Relaxed structures from a DFT study of N on O's site next to interstitial H in Al2O3 (R-3c)

They can include metastable forms and reference structures, such as a clean host or a free molecule. Learned potentials proposed many of the starting structures, and made any amorphous part.

A periodic cell (Al76HNO113, charge -2), relaxed in r2SCAN:
191
Lattice="4.7594 10.9914 -4.332 7.1392 -9.6175 -4.332 -11.8986 -1.3739 -4.332" pbc="T T T"
O -0.735 -1.485 -11.917
O 1.653 0.107 -11.928
O -0.922 1.369 -11.908
Al 0.014 -0.014 -11.044
Al 0.01 -2.743 -10.594
Al 2.383 1.349 -10.579
Al -2.364 1.37 -10.583
O 0.914 -4.139 -9.769
O -1.651 -2.866 -9.752
O -4.017 -1.26 -9.753
O 0.722 -1.28 -9.766
O 5.506 -1.265 -9.766
O 3.326 -0.008 -9.759
O 0.728 1.271 -9.763
O 5.499 1.264 -9.75
O -1.652 -5.388 -9.746
O -3.832 -4.123 -9.748
O 3.1 -2.861 -9.741
O -1.458 0.003 -9.746
O -4.015 1.273 -9.744
O -1.65 2.864 -9.746
O 3.108 2.853 -9.746
O -3.838 4.122 -9.748
O 0.917 4.119 -9.747
O -1.652 5.385 -9.749
Al -4.747 -5.502 -8.905
Al 0 -5.495 -8.907
Al -2.364 -1.369 -8.909
Al 7.136 -1.374 -8.905
Al 0.003 2.734 -8.901
Al 4.764 2.74 -8.904
Al -4.759 2.753 -8.907
Al -2.391 6.874 -8.912
Al 2.361 -1.358 -8.777
Al -4.763 8.245 -8.521
Al -4.757 -8.25 -8.415
Al -2.382 -4.12 -8.421
Al 2.382 -4.127 -8.425
Al -4.739 0.015 -8.422
Al 0.057 -0.019 -8.354
Al 4.748 -0.01 -8.418
Al 9.522 0.002 -8.419
Al -2.378 4.124 -8.422
Al 2.38 4.116 -8.418
O -0.918 -9.616 -7.581
O -3.105 -8.355 -7.58
O -5.487 -6.765 -7.575
O -0.732 -6.765 -7.58
O -3.296 -5.503 -7.58
O 1.454 -5.516 -7.59
O 4.049 -4.262 -7.599
O -5.475 -4.246 -7.582
O -0.738 -4.245 -7.585
O 1.638 -2.724 -7.577
O -3.127 -2.644 -7.587
O 6.424 -2.642 -7.58
O -0.966 -1.4 -7.595
O 3.914 -1.401 -7.596
O 8.6 -1.372 -7.582
O -5.644 -1.345 -7.574
O -3.107 -0.104 -7.578
O 6.42 -0.109 -7.584
O -5.484 1.495 -7.578
O -0.743 1.502 -7.581
O 4.068 1.518 -7.596
O 8.79 1.487 -7.581
O -3.302 2.751 -7.581
O 1.453 2.769 -7.576
O 6.233 2.751 -7.58
O -5.485 4.014 -7.583
O -0.734 4.017 -7.58
O 4.034 4.021 -7.586
O 8.796 4.009 -7.581
O -7.872 5.609 -7.583
O -3.111 5.603 -7.58
O 1.639 5.603 -7.582
O -5.68 6.869 -7.608
O -0.926 6.866 -7.582
O -3.113 8.129 -7.602
N 1.662 -0.163 -7.503
Al 4.748 -2.754 -6.758
Al 0.01 -2.746 -6.762
Al 2.386 1.339 -6.788
Al -7.144 -6.867 -6.739
Al -2.381 -6.883 -6.734
Al 2.377 -6.873 -6.738
Al -4.765 -2.746 -6.74
Al 9.524 -2.742 -6.737
Al -7.136 1.378 -6.734
Al -2.377 1.377 -6.739
Al 7.143 1.377 -6.738
Al -4.763 5.515 -6.74
Al -0.011 5.497 -6.737
Al 4.764 5.496 -6.741
Al -2.392 9.607 -6.738
Al 2.375 -9.622 -6.257
Al -4.763 -5.502 -6.258
Al -0.005 -5.501 -6.26
Al 4.761 -5.495 -6.259
Al -2.378 -1.387 -6.258
Al 7.14 -1.374 -6.258
Al -9.518 2.748 -6.256
Al 0.009 2.743 -6.254
Al 4.752 2.747 -6.254
Al -4.76 2.755 -6.26
Al -2.4 6.878 -6.253
Al 2.376 6.871 -6.258
Al -7.145 -1.376 -6.236
Al 7.131 6.879 -6.248
Al 2.337 -1.287 -6.041
O 3.359 -2.849 -5.473
O 3.112 -8.14 -5.415
O 0.92 -6.879 -5.421
O 5.676 -6.864 -5.408
O -1.658 -5.62 -5.415
O 3.107 -5.624 -5.417
O 7.874 -5.605 -5.411
O -8.779 -4.019 -5.436
O -4.043 -4.022 -5.412
O 0.712 -4.033 -5.412
O 5.523 -4.029 -5.42
O -1.515 -2.79 -5.416
O -6.2 -2.742 -5.398
O -8.79 -1.468 -5.429
O -4.027 -1.486 -5.41
O 0.549 -1.517 -5.428
O 5.509 -1.485 -5.406
O -6.405 0.114 -5.407
O -1.673 0.121 -5.413
O 3.231 0.267 -5.427
O -8.596 1.379 -5.409
O -3.848 1.379 -5.413
O 0.912 1.405 -5.371
O 5.715 1.394 -5.409
O -6.41 2.635 -5.415
O -1.657 2.643 -5.417
O 3.108 2.698 -5.415
O -4.031 4.228 -5.419
O 0.722 4.245 -5.412
O 5.488 4.231 -5.411
O -1.461 5.501 -5.416
O 3.297 5.506 -5.413
O 5.48 6.741 -5.402
O 0.729 6.76 -5.415
O 3.103 8.353 -5.414
O 0.923 9.618 -5.414
Al 4.762 -8.242 -4.568
Al -2.403 -4.141 -4.573
Al 2.371 -4.135 -4.58
Al -9.52 -0.008 -4.573
Al -4.76 -0.004 -4.572
Al -0.024 0.02 -4.563
Al 4.804 0.018 -4.554
Al -2.381 4.124 -4.576
Al 2.377 4.143 -4.573
Al 4.765 8.251 -4.582
H 2.367 -1.345 -4.359
Al 2.384 -6.879 -4.09
Al -4.767 -2.75 -4.087
Al -0.045 -2.761 -4.108
Al 4.778 -2.76 -4.115
Al -7.141 1.37 -4.087
Al -2.396 1.379 -4.091
Al 2.394 1.415 -4.114
Al -0.001 5.496 -4.089
Al 4.762 5.502 -4.089
O 3.838 -4.125 -3.255
O -0.915 4.115 -3.252
O 1.655 -5.422 -3.245
O -0.946 -4.135 -3.246
O 1.57 -2.976 -3.206
O -3.123 -2.861 -3.239
O -5.491 -1.262 -3.249
O -0.745 -1.26 -3.238
O 4.174 -1.266 -3.197
O -3.31 -0.002 -3.248
O 1.388 0.14 -3.188
O -5.489 1.261 -3.249
O -0.777 1.28 -3.234
O 4.043 1.278 -3.23
O -3.117 2.855 -3.249
O 1.656 2.888 -3.24
O 3.845 4.135 -3.238
O 1.652 5.397 -3.249
Al 2.374 -1.365 -2.721
Al -2.383 -1.373 -2.403
Al 0 2.743 -2.406
Al 0.004 0.005 -1.905
O 0.906 -1.379 -1.103
O -1.657 -0.109 -1.076
O 0.713 1.504 -1.061

A periodic cell (Al76HNO113, charge +1, net moment 1 μB), relaxed in HSEsol:
191
Lattice="4.73 10.9236 -4.3021 7.0951 -9.5581 -4.3021 -11.8251 -1.3654 -4.3021" pbc="T T T"
O -0.73 -1.485 -11.845
O 1.639 0.111 -11.846
O -0.92 1.364 -11.838
Al -0.005 -0.008 -11.04
Al 2.36 1.382 -10.569
Al -0.014 -2.75 -10.534
Al -2.374 1.37 -10.528
O -1.646 -5.348 -9.675
O -3.821 -4.096 -9.682
O 0.921 -4.095 -9.676
O 3.11 -2.886 -9.703
O -1.649 -2.847 -9.686
O -4.021 -1.258 -9.684
O 0.713 -1.265 -9.705
O 5.429 -1.253 -9.673
O -1.472 -0.019 -9.704
O 3.238 -0.005 -9.674
O -4.006 1.252 -9.679
O 0.716 1.25 -9.698
O 5.435 1.25 -9.677
O -1.637 2.834 -9.679
O 3.084 2.833 -9.676
O -3.807 4.094 -9.681
O 0.922 4.092 -9.675
O -1.635 5.345 -9.68
Al 2.363 -1.475 -8.942
Al -2.4 -1.39 -8.85
Al -2.362 6.82 -8.852
Al -4.734 -5.461 -8.842
Al -0.005 -5.464 -8.843
Al 7.087 -1.364 -8.848
Al -4.721 2.733 -8.84
Al 0.003 2.732 -8.843
Al 4.728 2.741 -8.839
Al -4.734 -8.189 -8.369
Al -2.367 -4.103 -8.365
Al 2.361 -4.125 -8.366
Al -4.731 0.006 -8.362
Al -0.109 -0.031 -8.441
Al 4.732 0.019 -8.364
Al 9.45 -0.004 -8.373
Al -2.359 4.09 -8.369
Al 2.37 4.102 -8.364
Al -4.73 8.185 -8.373
H 2.135 0.548 -8.344
N 1.642 0.069 -7.575
O -0.92 -9.564 -7.53
O -3.088 -8.302 -7.535
O -5.454 -6.716 -7.528
O -0.724 -6.716 -7.525
O -3.284 -5.463 -7.526
O 1.445 -5.461 -7.523
O -5.454 -4.208 -7.529
O -0.722 -4.206 -7.53
O 3.997 -4.196 -7.53
O -3.093 -2.624 -7.531
O 1.639 -2.577 -7.549
O 6.348 -2.613 -7.536
O -5.645 -1.366 -7.526
O -0.928 -1.376 -7.543
O 8.531 -1.367 -7.532
O 3.741 -1.318 -7.537
O -3.087 -0.115 -7.533
O 6.36 -0.111 -7.529
O -5.452 1.48 -7.524
O -0.715 1.461 -7.537
O 4.013 1.492 -7.505
O 8.732 1.476 -7.534
O -3.277 2.727 -7.528
O 1.464 2.733 -7.504
O 6.183 2.734 -7.527
O -5.451 3.981 -7.529
O -0.715 3.974 -7.528
O 4.01 3.989 -7.523
O 8.738 3.985 -7.53
O -7.823 5.572 -7.53
O -3.082 5.567 -7.537
O 1.644 5.574 -7.528
O -5.646 6.822 -7.529
O -0.914 6.824 -7.529
O -3.093 8.077 -7.524
Al -7.093 -6.827 -6.694
Al -2.364 -6.822 -6.692
Al 2.364 -6.83 -6.689
Al -4.73 -2.734 -6.69
Al -0.004 -2.727 -6.698
Al 4.724 -2.736 -6.683
Al 9.45 -2.73 -6.694
Al -7.09 1.375 -6.683
Al -2.367 1.362 -6.688
Al 7.097 1.362 -6.692
Al -4.725 5.446 -6.707
Al 0.008 5.457 -6.693
Al 4.729 5.472 -6.691
Al -2.36 9.554 -6.703
Al 2.433 1.474 -6.539
Al 2.361 -9.558 -6.213
Al -4.727 -5.464 -6.213
Al 0 -5.458 -6.212
Al 4.727 -5.463 -6.212
Al -7.089 -1.364 -6.202
Al -2.369 -1.365 -6.213
Al 2.392 -1.369 -6.151
Al 7.085 -1.369 -6.219
Al -9.462 2.735 -6.201
Al -4.728 2.724 -6.211
Al 0 2.735 -6.206
Al 4.771 2.754 -6.205
Al -2.344 6.814 -6.234
Al 2.362 6.829 -6.214
Al 7.097 6.823 -6.212
O 3.084 -8.081 -5.378
O 0.916 -6.823 -5.374
O 5.645 -6.827 -5.379
O -1.639 -5.574 -5.376
O 3.088 -5.573 -5.378
O 7.814 -5.572 -5.374
O -8.735 -3.987 -5.379
O -4.004 -3.986 -5.378
O 0.731 -3.969 -5.388
O 5.449 -3.982 -5.378
O -6.176 -2.734 -5.374
O -1.44 -2.724 -5.382
O 3.285 -2.736 -5.376
O -8.734 -1.481 -5.378
O -4.006 -1.478 -5.378
O 5.437 -1.473 -5.389
O 0.734 -1.446 -5.403
O -6.368 0.113 -5.369
O -1.635 0.113 -5.383
O -8.541 1.368 -5.373
O -3.81 1.362 -5.376
O 5.651 1.371 -5.369
O -6.369 2.62 -5.372
O -1.638 2.615 -5.38
O -4.006 4.197 -5.376
O 0.73 4.209 -5.373
O 5.466 4.222 -5.374
O -1.445 5.454 -5.382
O 3.285 5.469 -5.375
O 0.717 6.717 -5.378
O 5.456 6.719 -5.38
O 3.084 8.305 -5.383
O 0.909 9.557 -5.38
O 3.096 0.126 -5.337
O 0.933 1.393 -5.342
O 3.131 2.65 -5.328
Al -9.461 -0.002 -4.562
Al 4.726 8.192 -4.552
Al 4.726 -8.194 -4.549
Al -2.363 -4.093 -4.543
Al 2.363 -4.103 -4.535
Al -4.728 -0.001 -4.539
Al -0.001 0.012 -4.534
Al 4.745 0.005 -4.522
Al -2.363 4.092 -4.544
Al 2.367 4.12 -4.52
Al 2.367 -6.825 -4.062
Al -4.727 -2.733 -4.064
Al -0.001 -2.729 -4.063
Al 4.733 -2.733 -4.053
Al -7.093 1.365 -4.059
Al -2.368 1.365 -4.06
Al -0.007 5.464 -4.064
Al 4.734 5.463 -4.061
Al 2.37 1.369 -3.988
O 1.641 -5.347 -3.228
O -0.916 -4.093 -3.231
O 3.812 -4.096 -3.226
O -3.088 -2.843 -3.23
O 1.642 -2.838 -3.235
O -5.454 -1.257 -3.223
O -0.721 -1.251 -3.233
O 4.01 -1.254 -3.223
O -3.284 0 -3.227
O 1.446 -0.003 -3.213
O -5.456 1.251 -3.22
O -0.725 1.256 -3.226
O 4.015 1.257 -3.203
O -3.091 2.847 -3.227
O 1.642 2.852 -3.208
O -0.924 4.101 -3.227
O 3.814 4.108 -3.213
O 1.633 5.355 -3.223
Al -2.366 -1.365 -2.396
Al 2.368 -1.371 -2.387
Al -0.007 2.736 -2.387
Al -0.004 -0.003 -1.909
O 0.918 -1.368 -1.077
O -1.646 -0.114 -1.08
O 0.721 1.478 -1.078

A periodic cell (Al76HNO113), relaxed in HSEsol:
191
Lattice="4.73 10.9236 -4.3021 7.0951 -9.5581 -4.3021 -11.8251 -1.3654 -4.3021" pbc="T T T"
O -0.722 -1.479 -11.834
O 1.641 0.109 -11.836
O -0.918 1.363 -11.833
Al 0.001 -0.001 -11
Al 0.003 -2.733 -10.518
Al -2.364 1.361 -10.519
Al 2.367 1.363 -10.52
O -1.641 -5.352 -9.678
O -3.812 -4.097 -9.679
O 0.916 -4.098 -9.677
O -1.64 -2.847 -9.682
O 3.09 -2.845 -9.677
O -4.008 -1.257 -9.683
O 0.728 -1.258 -9.683
O 5.455 -1.249 -9.68
O -1.448 -0.008 -9.688
O 3.284 -0.001 -9.681
O 0.729 1.249 -9.691
O -4.005 1.25 -9.681
O 5.453 1.255 -9.68
O -1.64 2.843 -9.691
O 3.089 2.841 -9.681
O -3.813 4.094 -9.683
O 0.919 4.091 -9.684
O -1.645 5.353 -9.688
Al 0 2.722 -8.85
Al -4.728 -5.461 -8.841
Al -0.002 -5.465 -8.841
Al -2.365 -1.373 -8.849
Al 2.369 -1.366 -8.843
Al 7.096 -1.36 -8.844
Al -4.73 2.727 -8.844
Al 4.728 2.73 -8.843
Al -2.366 6.828 -8.841
Al -4.73 -8.195 -8.366
Al -2.365 -4.101 -8.365
Al 2.354 -4.095 -8.362
Al -4.736 -0.005 -8.369
Al 0.007 -0.012 -8.376
Al 4.732 0 -8.367
Al 9.462 -0.001 -8.369
Al -2.361 4.101 -8.399
Al 2.366 4.097 -8.367
Al -4.73 8.19 -8.365
O -0.712 1.46 -7.56
O -0.716 3.996 -7.555
O -0.919 -9.561 -7.53
O -3.088 -8.307 -7.532
O -5.454 -6.716 -7.53
O -0.726 -6.717 -7.528
O -3.283 -5.464 -7.528
O 1.442 -5.461 -7.523
O -5.454 -4.209 -7.526
O -0.725 -4.21 -7.527
O 3.993 -4.194 -7.503
O -3.091 -2.629 -7.528
O 1.64 -2.619 -7.527
O 6.373 -2.613 -7.522
O -5.65 -1.368 -7.528
O -0.918 -1.374 -7.535
O 3.814 -1.365 -7.528
O 8.545 -1.364 -7.529
O -3.094 -0.135 -7.54
O 1.645 -0.116 -7.532
O 6.372 -0.11 -7.53
O -5.455 1.475 -7.532
O 4.009 1.476 -7.529
O 8.736 1.476 -7.531
O -3.273 2.718 -7.541
O 1.455 2.728 -7.531
O 6.176 2.731 -7.525
O -5.447 3.981 -7.524
O 4.005 3.985 -7.527
O 8.734 3.983 -7.529
O -7.816 5.573 -7.527
O -3.083 5.565 -7.527
O 1.643 5.576 -7.529
O -5.644 6.824 -7.527
O -0.918 6.827 -7.527
O -3.089 8.078 -7.527
Al -7.096 -6.828 -6.704
Al -2.366 -6.831 -6.693
Al 2.354 -6.826 -6.68
Al -4.734 -2.734 -6.691
Al 0 -2.733 -6.692
Al 4.732 -2.721 -6.681
Al 9.463 -2.729 -6.692
Al -2.342 1.295 -6.708
Al -7.097 1.363 -6.693
Al 2.373 1.358 -6.694
Al 7.095 1.364 -6.694
Al -4.725 5.459 -6.687
Al 0.001 5.464 -6.69
Al 4.728 5.463 -6.689
Al -2.365 9.558 -6.693
Al 2.364 -9.554 -6.216
Al -4.729 -5.464 -6.213
Al -0.004 -5.46 -6.212
Al 4.723 -5.461 -6.17
Al -7.098 -1.367 -6.213
Al -2.369 -1.391 -6.215
Al 2.362 -1.366 -6.212
Al 7.096 -1.366 -6.215
Al -9.462 2.731 -6.213
Al -4.734 2.724 -6.208
Al 0.042 2.736 -6.218
Al 4.731 2.732 -6.213
Al -2.362 6.828 -6.209
Al 2.367 6.832 -6.213
Al 7.094 6.828 -6.211
H -2.174 3.187 -6.137
O 3.082 -8.08 -5.37
O 0.913 -6.825 -5.373
O 5.647 -6.828 -5.368
O -1.643 -5.575 -5.376
O 3.08 -5.569 -5.358
O 7.82 -5.574 -5.374
O -8.737 -3.985 -5.375
O -4.008 -3.989 -5.375
O 0.722 -3.983 -5.376
O 5.449 -3.978 -5.362
O -6.181 -2.733 -5.377
O -1.448 -2.74 -5.377
O 3.28 -2.725 -5.371
O -8.739 -1.478 -5.379
O -4.01 -1.486 -5.379
O 0.72 -1.477 -5.378
O 5.455 -1.475 -5.374
O -6.378 0.108 -5.377
O -1.647 0.085 -5.388
O 3.091 0.11 -5.379
O -3.837 1.346 -5.388
O -8.545 1.364 -5.379
O 0.928 1.358 -5.383
O 5.647 1.364 -5.378
O -6.375 2.617 -5.377
O 3.091 2.619 -5.377
N -1.652 2.68 -5.419
O -4.004 4.209 -5.362
O 0.746 4.228 -5.382
O 5.455 4.208 -5.375
O -1.445 5.482 -5.357
O 3.288 5.467 -5.376
O 0.728 6.725 -5.377
O 5.456 6.716 -5.373
O 3.09 8.309 -5.379
O 0.918 9.562 -5.38
Al 4.726 -8.195 -4.541
Al -2.367 -4.1 -4.538
Al 2.359 -4.09 -4.534
Al -9.463 -0.002 -4.545
Al -4.736 -0.008 -4.541
Al -0.011 0.005 -4.547
Al 4.728 0 -4.54
Al 2.374 4.101 -4.541
Al 4.73 8.194 -4.542
Al -2.364 4.148 -4.442
Al 2.36 -6.825 -4.055
Al -4.73 -2.734 -4.062
Al -0.003 -2.728 -4.062
Al 4.728 -2.729 -4.056
Al -7.098 1.364 -4.062
Al -2.394 1.4 -4.087
Al 2.362 1.366 -4.064
Al 0.011 5.471 -4.061
Al 4.735 5.463 -4.06
O 1.637 -5.348 -3.22
O -0.917 -4.094 -3.224
O 3.809 -4.094 -3.223
O -3.089 -2.84 -3.228
O 1.637 -2.84 -3.224
O -5.455 -1.255 -3.228
O 4.003 -1.253 -3.224
O -0.727 -1.248 -3.229
O -3.287 0.01 -3.232
O 1.441 0.003 -3.228
O -5.46 1.255 -3.223
O -0.737 1.27 -3.249
O 4.003 1.253 -3.228
O 1.638 2.847 -3.23
O -3.102 2.857 -3.186
O -0.915 4.128 -3.186
O 3.815 4.097 -3.226
O 1.647 5.354 -3.224
Al -2.369 -1.356 -2.397
Al 2.36 -1.362 -2.39
Al -0.005 2.735 -2.393
Al -0.004 0.003 -1.919
O 0.915 -1.364 -1.078
O -1.643 -0.108 -1.081
O 0.72 1.478 -1.082

A periodic cell (Al76HNO113, charge -2), relaxed in HSEsol:
191
Lattice="4.73 10.9236 -4.3021 7.0951 -9.5581 -4.3021 -11.8251 -1.3654 -4.3021" pbc="T T T"
O -0.729 -1.477 -11.836
O 1.643 0.107 -11.847
O -0.917 1.36 -11.826
Al 0.013 -0.013 -10.968
Al 0.009 -2.727 -10.523
Al 2.367 1.341 -10.507
Al -2.35 1.362 -10.511
O -1.643 -5.353 -9.679
O -3.807 -4.098 -9.681
O 0.91 -4.113 -9.701
O -1.642 -2.849 -9.686
O 3.08 -2.843 -9.674
O -3.993 -1.251 -9.686
O 0.717 -1.271 -9.7
O 5.47 -1.256 -9.697
O -1.447 0.003 -9.677
O 3.306 -0.01 -9.693
O -3.991 1.264 -9.676
O 0.721 1.262 -9.698
O 5.464 1.254 -9.683
O -1.641 2.848 -9.679
O 3.088 2.836 -9.679
O -3.813 4.097 -9.679
O 0.913 4.094 -9.68
O -1.643 5.35 -9.681
Al -2.376 6.832 -8.85
Al -4.718 -5.467 -8.842
Al 0 -5.461 -8.845
Al -2.351 -1.361 -8.846
Al 7.091 -1.365 -8.842
Al -4.731 2.736 -8.844
Al 0.003 2.718 -8.839
Al 4.735 2.724 -8.842
Al 2.345 -1.35 -8.721
Al -4.733 8.194 -8.458
Al -4.728 -8.199 -8.358
Al -2.367 -4.094 -8.364
Al 2.368 -4.101 -8.366
Al -4.71 0.014 -8.365
Al 4.716 -0.009 -8.359
Al 9.462 0.002 -8.363
Al -2.363 4.099 -8.364
Al 2.365 4.091 -8.361
Al 0.053 -0.017 -8.301
O -5.646 6.826 -7.556
O -0.914 -9.557 -7.529
O -3.085 -8.305 -7.528
O -5.452 -6.722 -7.523
O -0.727 -6.722 -7.528
O -3.277 -5.469 -7.528
O 1.444 -5.481 -7.537
O -5.441 -4.221 -7.53
O -0.732 -4.22 -7.533
O 4.025 -4.237 -7.547
O 1.631 -2.704 -7.521
O -3.107 -2.626 -7.535
O 6.385 -2.625 -7.527
O -0.962 -1.392 -7.544
O 3.885 -1.393 -7.539
O 8.545 -1.364 -7.529
O -5.61 -1.336 -7.52
N 1.651 -0.16 -7.453
O -3.088 -0.105 -7.526
O 6.38 -0.109 -7.531
O -5.45 1.487 -7.526
O -0.739 1.495 -7.529
O 4.043 1.51 -7.543
O 8.736 1.478 -7.528
O -3.284 2.735 -7.528
O 6.193 2.734 -7.527
O 1.442 2.754 -7.524
O -5.451 3.988 -7.53
O -0.73 3.992 -7.528
O 4.011 3.995 -7.535
O 8.742 3.983 -7.528
O -7.822 5.576 -7.531
O -3.091 5.571 -7.529
O 1.63 5.57 -7.529
O -0.922 6.824 -7.529
O -3.094 8.078 -7.549
Al -7.099 -6.825 -6.692
Al -2.366 -6.84 -6.687
Al 2.363 -6.831 -6.691
Al -4.736 -2.73 -6.693
Al 0.009 -2.728 -6.714
Al 4.721 -2.739 -6.709
Al 9.465 -2.725 -6.69
Al 2.37 1.335 -6.738
Al -7.092 1.37 -6.687
Al -2.363 1.368 -6.692
Al 7.099 1.368 -6.691
Al -4.734 5.48 -6.692
Al -0.011 5.463 -6.69
Al 4.734 5.462 -6.694
Al -2.376 9.549 -6.69
Al 2.361 -9.563 -6.214
Al -4.733 -5.467 -6.216
Al -0.005 -5.467 -6.217
Al 4.731 -5.461 -6.216
Al -7.098 -1.367 -6.195
Al -2.362 -1.377 -6.216
Al 7.096 -1.365 -6.215
Al -9.459 2.731 -6.214
Al -4.731 2.738 -6.217
Al 0.008 2.726 -6.212
Al 4.723 2.729 -6.212
Al -2.385 6.836 -6.211
Al 2.361 6.828 -6.216
Al 7.086 6.834 -6.206
Al 2.326 -1.284 -6.01
O 3.092 -8.088 -5.378
O 0.916 -6.837 -5.384
O 5.643 -6.822 -5.37
O -1.648 -5.586 -5.378
O 3.087 -5.591 -5.379
O 7.824 -5.572 -5.374
O -8.726 -3.99 -5.403
O -4.018 -3.995 -5.374
O 0.707 -4.007 -5.374
O 5.489 -4.003 -5.383
O -1.503 -2.772 -5.381
O 3.339 -2.833 -5.435
O -6.159 -2.725 -5.36
O -8.738 -1.462 -5.396
O -4.002 -1.478 -5.372
O 0.547 -1.507 -5.392
O 5.475 -1.478 -5.369
O -6.366 0.115 -5.369
O -1.662 0.121 -5.375
O 3.212 0.266 -5.391
O -8.542 1.37 -5.372
O -3.822 1.37 -5.376
O 5.681 1.385 -5.371
O -6.372 2.618 -5.377
O -1.647 2.626 -5.38
O 3.087 2.68 -5.38
O -4.006 4.204 -5.382
O 0.716 4.22 -5.374
O 5.453 4.205 -5.374
O -1.451 5.467 -5.379
O 3.278 5.472 -5.375
O 0.724 6.718 -5.377
O 5.445 6.697 -5.364
O 3.084 8.303 -5.377
O 0.918 9.558 -5.376
O 0.908 1.398 -5.335
Al 4.735 8.2 -4.551
Al 4.733 -8.191 -4.536
Al -2.387 -4.115 -4.54
Al 2.356 -4.108 -4.545
Al -9.461 -0.008 -4.542
Al -4.73 -0.004 -4.54
Al -0.019 0.019 -4.531
Al 4.772 0.015 -4.521
Al -2.366 4.098 -4.543
Al 2.361 4.116 -4.54
H 2.354 -1.338 -4.324
Al 2.37 -6.837 -4.063
Al -4.737 -2.733 -4.06
Al -0.042 -2.743 -4.079
Al 4.746 -2.743 -4.086
Al -7.097 1.362 -4.06
Al -2.38 1.37 -4.064
Al 2.381 1.402 -4.086
Al -0.001 5.462 -4.062
Al 4.732 5.467 -4.062
O 1.646 -5.388 -3.222
O -0.941 -4.109 -3.224
O 3.813 -4.1 -3.232
O 1.56 -2.96 -3.181
O -3.102 -2.844 -3.217
O -5.457 -1.253 -3.226
O -0.739 -1.251 -3.216
O 4.152 -1.258 -3.172
O -3.291 -0.002 -3.225
O 1.378 0.141 -3.164
O -5.454 1.252 -3.226
O -0.771 1.27 -3.211
O 4.019 1.269 -3.208
O -3.096 2.838 -3.226
O 1.647 2.871 -3.218
O -0.91 4.09 -3.229
O 3.819 4.109 -3.216
O 1.643 5.362 -3.227
Al 2.36 -1.357 -2.681
Al -2.368 -1.365 -2.386
Al 0.001 2.726 -2.389
Al 0.001 0.006 -1.895
O 0.904 -1.371 -1.099
O -1.648 -0.11 -1.069
O 0.707 1.495 -1.053
